Relaxed structures from a DFT study of Si on Se's site in free-standing monolayer 2H-WSe2

They can include metastable forms and reference structures, such as a clean host or a free molecule. Learned potentials proposed many of the starting structures, and made any amorphous part.

A slab (Se71SiW36, charge +2), relaxed in r2SCAN+rVV10:
108
Lattice="19.7951 0 0 -9.8975 17.143 0 0 0 19" pbc="T T F"
Se 3.358 1.885 7.801
Se 6.617 1.904 7.846
Se 9.898 1.906 7.846
Se 13.179 1.904 7.847
Se 16.437 1.886 7.801
Se -1.658 4.811 7.814
Se 1.658 4.813 7.812
Se 8.258 4.763 7.849
Se 11.538 4.764 7.85
Se -3.311 7.635 7.849
Se 3.311 7.635 7.848
Se 6.6 7.624 7.849
Se 9.899 7.625 7.847
Se 13.197 7.624 7.85
Se -4.945 10.481 7.847
Se 4.947 10.481 7.846
Se 8.249 10.47 7.849
Se 11.547 10.47 7.85
Se -6.584 13.313 7.844
Se -3.296 13.329 7.849
Se 0.001 13.337 7.848
Se 3.296 13.329 7.849
Se 6.585 13.313 7.844
Se -8.212 16.148 7.805
Se 8.211 16.147 7.804
Se -1.64 16.186 7.847
Se 1.641 16.186 7.847
Se 4.963 4.772 7.851
Se 14.834 4.772 7.852
Se 0 7.641 7.851
Se -1.646 10.481 7.851
Se 1.647 10.481 7.85
Se 9.898 13.324 7.854
Se -4.937 16.184 7.855
Se 4.938 16.185 7.856
Se 0.001 1.91 7.997
W 3.293 0.003 9.506
W 6.616 -0.001 9.515
W 9.898 0.006 9.518
W 16.505 0.004 9.506
W 1.833 2.944 9.488
W 4.964 2.855 9.508
W 8.256 2.855 9.518
W 11.54 2.856 9.518
W 14.832 2.855 9.509
W 17.964 2.941 9.489
W -3.295 5.731 9.512
W 0 5.732 9.511
W 3.296 5.73 9.51
W 6.612 5.719 9.516
W 9.898 5.727 9.518
W 13.185 5.718 9.517
W -4.954 8.587 9.52
W -1.658 8.577 9.518
W 1.659 8.578 9.518
W 4.954 8.587 9.519
W 8.249 8.567 9.518
W 11.548 8.568 9.519
W -3.296 11.427 9.519
W 0 11.439 9.519
W 3.297 11.426 9.519
W 6.596 11.418 9.519
W 9.898 11.421 9.516
W 13.201 11.418 9.519
W -8.221 14.274 9.509
W -4.946 14.275 9.516
W -1.649 14.282 9.518
W 1.65 14.283 9.519
W 4.945 14.274 9.516
W 8.223 14.273 9.509
W 9.896 16.954 9.483
W 3.281 17.141 9.516
Si 0.002 1.915 10.64
Se 3.332 1.892 11.198
Se 6.608 1.904 11.183
Se 9.898 1.906 11.191
Se 13.188 1.904 11.183
Se 16.463 1.893 11.199
Se -1.654 4.786 11.191
Se 1.655 4.788 11.191
Se 4.96 4.769 11.174
Se 8.256 4.763 11.186
Se 11.54 4.764 11.186
Se 14.837 4.769 11.175
Se -3.308 7.628 11.186
Se 0.001 7.634 11.181
Se 3.309 7.628 11.186
Se 6.599 7.622 11.186
Se 9.898 7.625 11.191
Se 13.197 7.622 11.187
Se -4.946 10.482 11.193
Se -1.646 10.479 11.188
Se 1.647 10.48 11.187
Se 4.947 10.482 11.192
Se 8.251 10.472 11.186
Se 11.545 10.472 11.186
Se -6.589 13.32 11.187
Se -3.298 13.332 11.187
Se 0.001 13.338 11.19
Se 3.298 13.331 11.187
Se 6.59 13.32 11.187
Se 9.898 13.329 11.171
Se -8.232 16.168 11.189
Se -4.945 16.19 11.171
Se -1.644 16.187 11.187
Se 1.644 16.187 11.188
Se 4.947 16.19 11.17
Se 8.232 16.166 11.19

A slab (Se71SiW36, charge +2, net moment 2 μB), relaxed in r2SCAN+rVV10:
108
Lattice="19.7951 0 0 -9.8975 17.143 0 0 0 19" pbc="T T F"
Se 3.354 1.889 7.807
Se 6.62 1.905 7.846
Se 9.898 1.902 7.845
Se 13.176 1.905 7.845
Se 16.442 1.889 7.805
Se -1.662 4.817 7.805
Se 1.664 4.817 7.806
Se 8.255 4.763 7.849
Se 11.541 4.763 7.849
Se -3.309 7.637 7.845
Se 3.31 7.637 7.846
Se 6.603 7.624 7.849
Se 9.898 7.619 7.845
Se 13.193 7.624 7.849
Se -4.946 10.478 7.845
Se -1.649 10.483 7.848
Se 1.65 10.483 7.848
Se 4.947 10.478 7.845
Se 8.246 10.47 7.849
Se 11.55 10.47 7.849
Se -6.587 13.315 7.846
Se -3.293 13.33 7.849
Se 0 13.334 7.847
Se 3.294 13.33 7.848
Se 6.588 13.315 7.846
Se -8.206 16.152 7.807
Se -1.644 16.187 7.849
Se 1.644 16.187 7.848
Se 8.208 16.151 7.806
Se 4.961 4.769 7.853
Se 14.835 4.769 7.852
Se 0.001 7.635 7.854
Se 9.898 13.32 7.853
Se -4.935 16.183 7.855
Se 4.936 16.183 7.853
Se 0.001 1.905 8
W 3.299 0 9.509
W 6.612 0.002 9.517
W 9.898 0.002 9.518
W 13.184 0.002 9.515
W 16.496 0 9.507
W 4.967 2.846 9.51
W 14.83 2.846 9.508
W 8.261 2.856 9.519
W 11.536 2.856 9.518
W 1.823 2.958 9.487
W 17.973 2.957 9.486
W -3.297 5.734 9.509
W 0.001 5.713 9.508
W 3.299 5.735 9.51
W 6.609 5.72 9.516
W 9.898 5.721 9.518
W 13.187 5.72 9.515
W -4.953 8.582 9.518
W -1.658 8.582 9.516
W 1.659 8.582 9.516
W 4.954 8.583 9.519
W 8.254 8.568 9.518
W 11.542 8.568 9.518
W -6.591 11.419 9.519
W -3.3 11.428 9.518
W 0 11.434 9.518
W 3.301 11.428 9.518
W 6.592 11.419 9.518
W 9.898 11.418 9.516
W -8.23 14.277 9.51
W -4.944 14.274 9.517
W -1.645 14.283 9.518
W 1.646 14.283 9.518
W 4.945 14.274 9.515
W 8.231 14.276 9.509
W 9.898 16.943 9.488
Si 0.001 1.905 10.635
Se 3.329 1.898 11.195
Se 6.612 1.906 11.186
Se 9.898 1.902 11.192
Se 13.184 1.905 11.185
Se 16.467 1.897 11.193
Se -1.657 4.79 11.194
Se 1.658 4.791 11.195
Se 4.958 4.767 11.174
Se 8.253 4.763 11.186
Se 11.543 4.763 11.185
Se 14.838 4.767 11.172
Se -3.306 7.63 11.185
Se 0 7.626 11.173
Se 3.307 7.63 11.185
Se 6.602 7.623 11.186
Se 9.898 7.619 11.191
Se 13.194 7.622 11.185
Se -4.946 10.477 11.192
Se -1.648 10.48 11.187
Se 1.649 10.481 11.187
Se 4.947 10.478 11.192
Se 8.247 10.472 11.186
Se 11.549 10.471 11.186
Se -6.592 13.322 11.186
Se -3.295 13.332 11.187
Se 0.001 13.333 11.189
Se 3.296 13.332 11.186
Se 6.593 13.322 11.185
Se 9.898 13.324 11.173
Se -8.227 16.169 11.195
Se -4.942 16.187 11.174
Se -1.645 16.188 11.187
Se 1.647 16.188 11.186
Se 4.943 16.187 11.173
Se 8.227 16.169 11.194

A slab (Se71SiW36, charge +1, net moment 1 μB), relaxed in r2SCAN+rVV10:
108
Lattice="19.7951 0 0 -9.8975 17.143 0 0 0 19" pbc="T T F"
Se 3.357 1.887 7.806
Se 6.619 1.903 7.846
Se 9.898 1.904 7.849
Se 13.177 1.903 7.844
Se 16.439 1.887 7.805
Se -1.66 4.813 7.813
Se 1.661 4.814 7.813
Se 8.255 4.764 7.849
Se 11.541 4.764 7.849
Se -3.309 7.637 7.845
Se 3.31 7.637 7.846
Se 6.601 7.623 7.85
Se 9.898 7.622 7.85
Se 13.195 7.623 7.849
Se -4.947 10.48 7.85
Se 1.648 10.482 7.85
Se 4.947 10.479 7.85
Se 8.249 10.472 7.85
Se 11.547 10.472 7.85
Se -6.585 13.314 7.845
Se -3.295 13.33 7.85
Se 3.295 13.33 7.849
Se 6.585 13.314 7.844
Se -8.209 16.149 7.809
Se 8.21 16.149 7.808
Se -1.643 16.186 7.848
Se 1.643 16.186 7.848
Se 4.96 4.769 7.854
Se 14.836 4.769 7.853
Se 0 7.637 7.853
Se -1.648 10.482 7.85
Se 0 13.335 7.851
Se 9.898 13.325 7.857
Se -4.937 16.184 7.858
Se 4.938 16.184 7.857
Se 0.001 1.906 7.995
W 3.295 0.003 9.508
W 6.615 0.001 9.516
W 9.898 0 9.518
W 13.181 0 9.515
W 16.501 0.003 9.506
W 4.968 2.847 9.509
W 14.828 2.847 9.507
W 1.822 2.944 9.489
W 8.255 2.858 9.518
W 11.541 2.858 9.517
W 17.974 2.944 9.488
W -3.297 5.737 9.509
W 0 5.724 9.509
W 3.298 5.738 9.51
W 6.61 5.719 9.516
W 9.898 5.72 9.517
W 13.186 5.719 9.515
W -4.952 8.581 9.518
W -1.658 8.579 9.516
W 1.659 8.579 9.516
W 4.953 8.581 9.518
W 8.248 8.57 9.518
W 11.547 8.57 9.518
W -3.296 11.428 9.519
W 0 11.434 9.518
W 3.297 11.428 9.518
W 6.597 11.421 9.518
W 9.898 11.419 9.516
W 13.199 11.421 9.519
W -8.221 14.274 9.51
W -4.945 14.272 9.517
W -1.649 14.284 9.518
W 1.65 14.284 9.518
W 4.946 14.272 9.516
W 8.221 14.273 9.509
W 9.898 16.956 9.487
Si 0 1.911 10.642
Se 3.332 1.896 11.195
Se 6.611 1.904 11.184
Se 9.898 1.905 11.186
Se 13.186 1.904 11.183
Se 16.464 1.896 11.194
Se -1.657 4.788 11.188
Se 1.658 4.789 11.189
Se 4.957 4.767 11.171
Se 8.254 4.764 11.185
Se 11.543 4.763 11.184
Se 14.839 4.767 11.17
Se -3.306 7.63 11.185
Se 0 7.63 11.175
Se 3.307 7.63 11.186
Se 6.6 7.621 11.185
Se 9.898 7.622 11.185
Se 13.196 7.621 11.184
Se -4.947 10.479 11.187
Se -1.647 10.479 11.186
Se 1.648 10.479 11.186
Se 4.947 10.479 11.187
Se 8.249 10.473 11.185
Se 11.546 10.472 11.185
Se -6.589 13.321 11.188
Se -3.296 13.331 11.187
Se 0.001 13.336 11.186
Se 3.297 13.332 11.186
Se 6.59 13.321 11.187
Se 9.898 13.328 11.169
Se -8.229 16.168 11.191
Se -4.945 16.189 11.17
Se -1.645 16.187 11.187
Se 1.646 16.187 11.186
Se 4.945 16.189 11.169
Se 8.23 16.168 11.189

A slab (Se71SiW36, charge +1, net moment 1 μB), relaxed in r2SCAN+rVV10:
108
Lattice="19.7951 0 0 -9.8975 17.143 0 0 0 19" pbc="T T F"
Se 3.352 1.892 7.812
Se 6.622 1.903 7.846
Se 13.174 1.904 7.848
Se 16.445 1.891 7.815
Se -1.666 4.82 7.805
Se 1.667 4.819 7.805
Se -3.308 7.639 7.846
Se 3.308 7.64 7.845
Se -6.587 13.316 7.848
Se 6.588 13.316 7.847
Se -8.204 16.151 7.809
Se 8.206 16.153 7.812
Se 9.897 1.9 7.852
Se 4.958 4.765 7.857
Se 8.252 4.763 7.852
Se 11.544 4.762 7.852
Se 14.836 4.766 7.857
Se 0 7.631 7.859
Se 6.604 7.622 7.851
Se 9.896 7.615 7.852
Se 13.191 7.623 7.851
Se -4.947 10.475 7.852
Se -1.65 10.484 7.85
Se 1.651 10.483 7.85
Se 4.946 10.475 7.851
Se 8.245 10.471 7.851
Se 11.55 10.47 7.851
Se -3.292 13.33 7.851
Se -0.001 13.332 7.853
Se 3.292 13.331 7.852
Se 9.897 13.319 7.854
Se -4.935 16.182 7.857
Se -1.645 16.188 7.853
Se 1.646 16.187 7.853
Se 4.933 16.181 7.855
Se -0.001 1.902 7.997
W 3.3 -0.002 9.509
W 6.61 0.004 9.519
W 13.186 0.004 9.519
W 4.972 2.839 9.511
W 14.825 2.841 9.512
W 8.257 2.857 9.521
W 11.537 2.856 9.521
W 1.808 2.958 9.487
W 17.987 2.963 9.489
W -3.299 5.739 9.51
W 0 5.704 9.506
W 3.298 5.742 9.509
W 6.606 5.72 9.517
W 9.898 5.713 9.52
W 13.188 5.721 9.518
W -1.659 8.585 9.517
W 1.659 8.583 9.517
W 4.954 8.575 9.519
W 8.251 8.571 9.519
W 11.542 8.569 9.52
W 14.842 8.575 9.52
W -6.594 11.422 9.52
W -3.3 11.429 9.52
W 0 11.428 9.52
W 3.299 11.43 9.52
W 6.592 11.421 9.52
W 9.898 11.416 9.517
W -8.231 14.274 9.51
W -4.942 14.272 9.518
W -1.646 14.285 9.521
W 1.645 14.284 9.521
W 4.945 14.273 9.518
W 8.23 14.275 9.51
W 9.902 16.947 9.49
W 0.001 17.14 9.521
W 6.592 17.138 9.51
Si -0.002 1.897 10.64
Se 3.325 1.901 11.189
Se 6.613 1.904 11.189
Se 9.897 1.901 11.19
Se 13.183 1.905 11.189
Se 16.471 1.9 11.189
Se -1.658 4.794 11.195
Se 1.66 4.791 11.193
Se 4.953 4.764 11.17
Se 8.249 4.764 11.187
Se 11.545 4.763 11.187
Se 14.84 4.765 11.172
Se -3.304 7.631 11.186
Se 0 7.621 11.168
Se 3.304 7.632 11.187
Se 6.603 7.62 11.187
Se 9.896 7.616 11.188
Se 13.192 7.622 11.187
Se -4.948 10.475 11.189
Se -1.65 10.48 11.189
Se 1.65 10.479 11.188
Se 4.946 10.475 11.188
Se 8.246 10.473 11.186
Se 11.549 10.472 11.186
Se -6.593 13.323 11.186
Se -3.294 13.332 11.189
Se -0.001 13.33 11.188
Se 3.295 13.332 11.188
Se 6.593 13.322 11.186
Se 9.897 13.323 11.172
Se -8.224 16.168 11.195
Se -4.943 16.186 11.174
Se -1.648 16.189 11.189
Se 1.648 16.188 11.188
Se 4.941 16.185 11.176
Se 8.226 16.169 11.193

A slab (Se71SiW36, charge +1, net moment 3 μB), relaxed in r2SCAN+rVV10:
108
Lattice="19.7951 0 0 -9.8975 17.143 0 0 0 19" pbc="T T F"
Se 0.001 1.905 7.808
Se 3.319 1.899 7.824
Se 16.476 1.897 7.82
Se -1.652 4.776 7.83
Se 1.653 4.781 7.826
Se -8.236 16.181 7.829
Se 8.232 16.177 7.821
Se 6.607 1.903 7.852
Se 9.898 1.903 7.858
Se 13.189 1.904 7.852
Se 4.955 4.765 7.851
Se 8.251 4.762 7.856
Se 11.546 4.762 7.857
Se 14.842 4.764 7.852
Se -3.3 7.624 7.854
Se 0 7.627 7.853
Se 3.302 7.627 7.853
Se 6.601 7.621 7.857
Se 9.898 7.619 7.859
Se 13.196 7.621 7.858
Se -4.948 10.476 7.861
Se -1.65 10.478 7.857
Se 1.65 10.478 7.856
Se 4.948 10.476 7.859
Se 8.248 10.475 7.856
Se 11.549 10.475 7.858
Se -6.594 13.329 7.854
Se -3.296 13.331 7.857
Se -0.001 13.332 7.86
Se 3.296 13.332 7.854
Se 6.594 13.327 7.852
Se 9.898 13.328 7.852
Se -4.941 16.185 7.851
Se -1.648 16.189 7.855
Se 1.646 16.188 7.854
Se 4.94 16.185 7.852
W 3.299 0.008 9.504
W 6.602 0 9.52
W 13.191 0 9.519
W 16.502 0.004 9.501
W 19.785 0.002 9.475
W 18.141 2.844 9.477
W 1.652 2.856 9.479
W 4.95 2.855 9.51
W 8.248 2.857 9.523
W 11.547 2.857 9.523
W 14.849 2.853 9.511
W -3.298 5.714 9.513
W 0.005 5.71 9.505
W 3.299 5.716 9.511
W 6.601 5.715 9.52
W 9.899 5.714 9.525
W 13.196 5.715 9.522
W -4.947 8.57 9.526
W -1.651 8.574 9.522
W 1.651 8.574 9.521
W 4.95 8.571 9.524
W 8.249 8.573 9.525
W 11.547 8.572 9.526
W -6.599 11.43 9.525
W -3.298 11.429 9.526
W 0.001 11.426 9.525
W 3.298 11.43 9.524
W 6.599 11.428 9.524
W 9.898 11.427 9.521
W -8.247 14.288 9.512
W -4.946 14.282 9.521
W -1.651 14.287 9.525
W 1.65 14.286 9.524
W 4.947 14.28 9.519
W 8.246 14.289 9.511
W 0 17.139 9.524
Si 0.009 1.912 11.066
Se 3.285 1.906 11.171
Se 6.594 1.905 11.185
Se 9.897 1.903 11.189
Se 13.202 1.904 11.185
Se 16.513 1.9 11.171
Se -1.638 4.74 11.166
Se 1.643 4.747 11.17
Se 4.946 4.76 11.179
Se 8.247 4.762 11.189
Se 11.549 4.761 11.19
Se 14.85 4.758 11.181
Se -3.295 7.612 11.188
Se 0.001 7.61 11.181
Se 3.298 7.615 11.186
Se 6.599 7.618 11.19
Se 9.897 7.619 11.191
Se 13.198 7.618 11.191
Se -4.949 10.476 11.191
Se -1.648 10.475 11.192
Se 1.65 10.475 11.191
Se 4.949 10.476 11.19
Se 8.249 10.478 11.191
Se 11.547 10.478 11.191
Se -6.601 13.34 11.187
Se -3.299 13.334 11.192
Se 0 13.333 11.19
Se 3.3 13.335 11.191
Se 6.601 13.338 11.185
Se 9.897 13.339 11.18
Se -8.259 16.213 11.165
Se -4.956 16.195 11.18
Se -1.651 16.191 11.191
Se 1.651 16.19 11.191
Se 4.957 16.194 11.176
Se 8.254 16.209 11.169

A slab (Se71SiW36), relaxed in r2SCAN+rVV10:
108
Lattice="19.7951 0 0 -9.8975 17.143 0 0 0 19" pbc="T T F"
Se 3.355 1.89 7.812
Se 6.622 1.901 7.846
Se 13.174 1.901 7.846
Se 16.441 1.889 7.811
Se -1.664 4.817 7.811
Se 1.664 4.817 7.812
Se -3.307 7.641 7.846
Se 3.308 7.64 7.846
Se -6.584 13.315 7.846
Se 6.585 13.315 7.846
Se -8.207 16.151 7.812
Se 8.208 16.15 7.811
Se 9.898 1.902 7.857
Se 4.957 4.766 7.86
Se 8.252 4.763 7.853
Se 11.543 4.763 7.853
Se 14.839 4.766 7.859
Se 0.001 7.634 7.859
Se 6.602 7.621 7.853
Se 9.898 7.619 7.858
Se 13.194 7.622 7.853
Se -4.947 10.477 7.857
Se -1.648 10.483 7.852
Se 1.65 10.483 7.853
Se 4.947 10.477 7.857
Se 8.247 10.472 7.853
Se 11.548 10.472 7.853
Se -3.293 13.33 7.852
Se 0 13.333 7.858
Se 3.293 13.33 7.852
Se 9.898 13.324 7.859
Se -4.936 16.183 7.859
Se -1.644 16.186 7.853
Se 1.644 16.186 7.852
Se 4.936 16.183 7.859
Se 0.001 1.904 7.989
W 3.298 0.001 9.507
W 6.614 0.002 9.518
W 13.182 0.002 9.518
W 16.497 0.001 9.507
W 4.974 2.839 9.51
W 14.822 2.839 9.509
W 1.809 2.949 9.488
W 8.253 2.859 9.521
W 11.543 2.858 9.521
W 17.987 2.948 9.487
W -3.296 5.745 9.509
W 0 5.713 9.507
W 3.296 5.745 9.51
W 6.609 5.719 9.519
W 9.898 5.713 9.521
W 13.187 5.72 9.518
W -4.952 8.574 9.52
W -1.659 8.583 9.518
W 1.66 8.583 9.518
W 4.953 8.574 9.521
W 8.247 8.572 9.521
W 11.549 8.572 9.521
W -6.597 11.424 9.521
W -3.295 11.431 9.521
W 0.001 11.428 9.522
W 3.296 11.431 9.522
W 6.598 11.424 9.521
W 9.898 11.417 9.518
W -8.22 14.274 9.51
W -4.943 14.271 9.518
W -1.649 14.285 9.522
W 1.65 14.285 9.522
W 4.944 14.271 9.518
W 8.221 14.273 9.51
W 9.898 16.96 9.488
W 0 17.138 9.522
Si 0 1.905 10.643
Se 3.328 1.898 11.189
Se 6.612 1.902 11.189
Se 9.898 1.903 11.186
Se 13.184 1.902 11.188
Se 16.468 1.899 11.188
Se -1.659 4.79 11.188
Se 1.659 4.79 11.189
Se 4.953 4.764 11.169
Se 8.25 4.763 11.188
Se 11.546 4.763 11.187
Se 14.843 4.764 11.168
Se -3.303 7.631 11.188
Se 0 7.624 11.17
Se 3.304 7.632 11.189
Se 6.601 7.62 11.187
Se 9.898 7.619 11.185
Se 13.195 7.62 11.187
Se -4.947 10.477 11.185
Se -1.648 10.479 11.189
Se 1.649 10.479 11.189
Se 4.948 10.477 11.186
Se 8.249 10.474 11.187
Se 11.547 10.474 11.187
Se -6.59 13.323 11.189
Se -3.295 13.332 11.189
Se 0 13.333 11.186
Se 3.296 13.332 11.189
Se 6.59 13.323 11.188
Se 9.898 13.329 11.169
Se -8.228 16.169 11.189
Se -4.944 16.188 11.17
Se -1.647 16.188 11.189
Se 1.648 16.188 11.189
Se 4.945 16.188 11.17
Se 8.229 16.168 11.188

A slab (Se71SiW36, net moment 2 μB), relaxed in r2SCAN+rVV10:
108
Lattice="19.7951 0 0 -9.8975 17.143 0 0 0 19" pbc="T T F"
Se 0.001 1.899 7.827
Se 3.302 1.898 7.845
Se 16.492 1.897 7.841
Se -1.655 4.791 7.807
Se 1.656 4.794 7.806
Se 9.898 13.324 7.849
Se -8.227 16.176 7.834
Se 8.225 16.173 7.828
Se 6.602 1.903 7.858
Se 9.898 1.904 7.865
Se 13.194 1.903 7.856
Se 4.952 4.76 7.856
Se 8.249 4.759 7.863
Se 11.548 4.759 7.863
Se 14.846 4.76 7.856
Se -3.303 7.627 7.85
Se 0 7.631 7.851
Se 3.304 7.628 7.85
Se 6.601 7.618 7.857
Se 9.899 7.614 7.861
Se 13.196 7.617 7.858
Se -4.948 10.476 7.858
Se -1.65 10.484 7.853
Se 1.65 10.484 7.852
Se 4.948 10.476 7.857
Se 8.247 10.471 7.857
Se 11.549 10.471 7.858
Se -6.593 13.328 7.856
Se -3.296 13.334 7.858
Se 0 13.336 7.86
Se 3.296 13.334 7.857
Se 6.593 13.327 7.855
Se -4.939 16.187 7.854
Se -1.649 16.192 7.863
Se 1.648 16.192 7.862
Se 4.939 16.187 7.853
W 6.597 0.002 9.526
W 9.898 0 9.529
W 13.198 0.002 9.525
W -1.633 2.9 9.472
W 1.632 2.907 9.476
W 4.95 2.853 9.517
W 8.246 2.854 9.529
W 11.55 2.854 9.529
W 14.847 2.85 9.516
W -3.287 5.716 9.509
W 0.003 5.699 9.494
W 3.29 5.716 9.508
W 6.597 5.715 9.523
W 9.898 5.711 9.528
W 13.199 5.715 9.523
W -4.949 8.57 9.522
W -1.654 8.58 9.515
W 1.654 8.581 9.514
W 4.95 8.571 9.521
W 8.248 8.569 9.524
W 11.548 8.569 9.525
W -6.596 11.426 9.523
W -3.298 11.43 9.523
W 0 11.429 9.522
W 3.298 11.43 9.522
W 6.597 11.425 9.522
W 9.898 11.424 9.52
W -4.946 14.285 9.523
W -1.649 14.286 9.527
W 1.65 14.286 9.526
W 4.945 14.284 9.521
W 8.25 14.281 9.511
W 11.545 14.28 9.512
W -6.598 17.125 9.512
W 6.602 17.123 9.509
W 9.891 17.118 9.494
Si 0.007 1.863 11.046
Se 3.261 1.909 11.157
Se 6.589 1.905 11.193
Se 9.898 1.904 11.194
Se 13.207 1.905 11.192
Se 16.537 1.906 11.155
Se -1.629 4.757 11.175
Se 1.633 4.761 11.179
Se 4.939 4.76 11.179
Se 8.245 4.761 11.191
Se 11.552 4.761 11.191
Se 14.858 4.758 11.178
Se -3.294 7.616 11.181
Se 0.001 7.611 11.165
Se 3.295 7.617 11.18
Se 6.597 7.618 11.189
Se 9.898 7.617 11.191
Se 13.199 7.617 11.19
Se -4.947 10.475 11.188
Se -1.648 10.476 11.187
Se 1.649 10.476 11.187
Se 4.948 10.475 11.187
Se 8.248 10.475 11.187
Se 11.548 10.475 11.188
Se -6.601 13.335 11.184
Se -3.3 13.333 11.191
Se 0.001 13.332 11.19
Se 3.3 13.333 11.19
Se 6.601 13.335 11.182
Se 9.897 13.331 11.18
Se -8.254 16.193 11.178
Se -4.952 16.191 11.188
Se -1.652 16.191 11.192
Se 1.652 16.19 11.192
Se 4.954 16.191 11.184
Se 8.251 16.191 11.18

A slab (Se71SiW36), relaxed in r2SCAN+rVV10:
108
Lattice="19.7951 0 0 -9.8975 17.143 0 0 0 19" pbc="T T F"
Se 3.354 1.889 7.811
Se 6.621 1.901 7.845
Se 13.175 1.901 7.845
Se 16.442 1.889 7.811
Se -1.663 4.816 7.811
Se 1.664 4.816 7.811
Se -3.307 7.639 7.845
Se 3.308 7.639 7.845
Se -6.584 13.315 7.845
Se 6.585 13.315 7.845
Se -8.207 16.15 7.811
Se 8.208 16.15 7.811
Se 9.898 1.902 7.855
Se 4.956 4.765 7.858
Se 8.252 4.762 7.851
Se 11.544 4.762 7.851
Se 14.839 4.766 7.858
Se 0 7.632 7.859
Se 6.602 7.621 7.851
Se 9.898 7.618 7.855
Se 13.194 7.621 7.851
Se -4.946 10.477 7.855
Se -1.648 10.482 7.851
Se 1.649 10.482 7.851
Se 4.947 10.477 7.855
Se 8.247 10.472 7.851
Se 11.548 10.472 7.851
Se -3.293 13.33 7.851
Se 0.001 13.333 7.856
Se 3.294 13.33 7.851
Se 9.898 13.324 7.858
Se -4.936 16.183 7.859
Se -1.644 16.186 7.851
Se 1.645 16.186 7.851
Se 4.937 16.183 7.859
Se 0.001 1.904 7.991
W 3.298 0 9.507
W 6.614 0.002 9.517
W 13.182 0.003 9.517
W 16.499 0.001 9.507
W 4.973 2.838 9.509
W 14.823 2.839 9.509
W 1.809 2.948 9.488
W 8.253 2.858 9.519
W 11.543 2.858 9.519
W 17.987 2.948 9.488
W -3.295 5.744 9.509
W 0 5.711 9.507
W 3.296 5.744 9.509
W 6.608 5.719 9.516
W 9.898 5.712 9.519
W 13.188 5.719 9.516
W -4.952 8.574 9.519
W -1.66 8.582 9.517
W 1.66 8.582 9.517
W 4.952 8.574 9.519
W 8.247 8.572 9.519
W 11.549 8.572 9.518
W -6.597 11.423 9.519
W -3.295 11.43 9.52
W 0 11.428 9.52
W 3.296 11.43 9.52
W 6.598 11.424 9.519
W 9.898 11.417 9.516
W -8.22 14.273 9.509
W -4.943 14.27 9.517
W -1.649 14.285 9.52
W 1.65 14.285 9.52
W 4.944 14.271 9.517
W 8.221 14.273 9.509
W 9.898 16.958 9.488
W 0.001 17.138 9.52
Si 0.001 1.904 10.643
Se 3.328 1.898 11.189
Se 6.612 1.902 11.187
Se 9.898 1.903 11.184
Se 13.184 1.902 11.187
Se 16.468 1.898 11.189
Se -1.658 4.789 11.189
Se 1.659 4.789 11.189
Se 4.953 4.763 11.167
Se 8.25 4.763 11.185
Se 11.545 4.763 11.185
Se 14.843 4.764 11.167
Se -3.304 7.631 11.187
Se 0 7.623 11.169
Se 3.305 7.631 11.187
Se 6.601 7.619 11.185
Se 9.898 7.618 11.182
Se 13.195 7.62 11.185
Se -4.947 10.476 11.184
Se -1.648 10.479 11.187
Se 1.649 10.479 11.187
Se 4.948 10.476 11.184
Se 8.249 10.473 11.185
Se 11.547 10.473 11.185
Se -6.59 13.322 11.187
Se -3.295 13.332 11.187
Se 0 13.333 11.184
Se 3.296 13.332 11.187
Se 6.591 13.322 11.187
Se 9.898 13.328 11.167
Se -8.228 16.168 11.189
Se -4.944 16.187 11.169
Se -1.647 16.188 11.187
Se 1.648 16.188 11.187
Se 4.945 16.188 11.169
Se 8.229 16.168 11.189
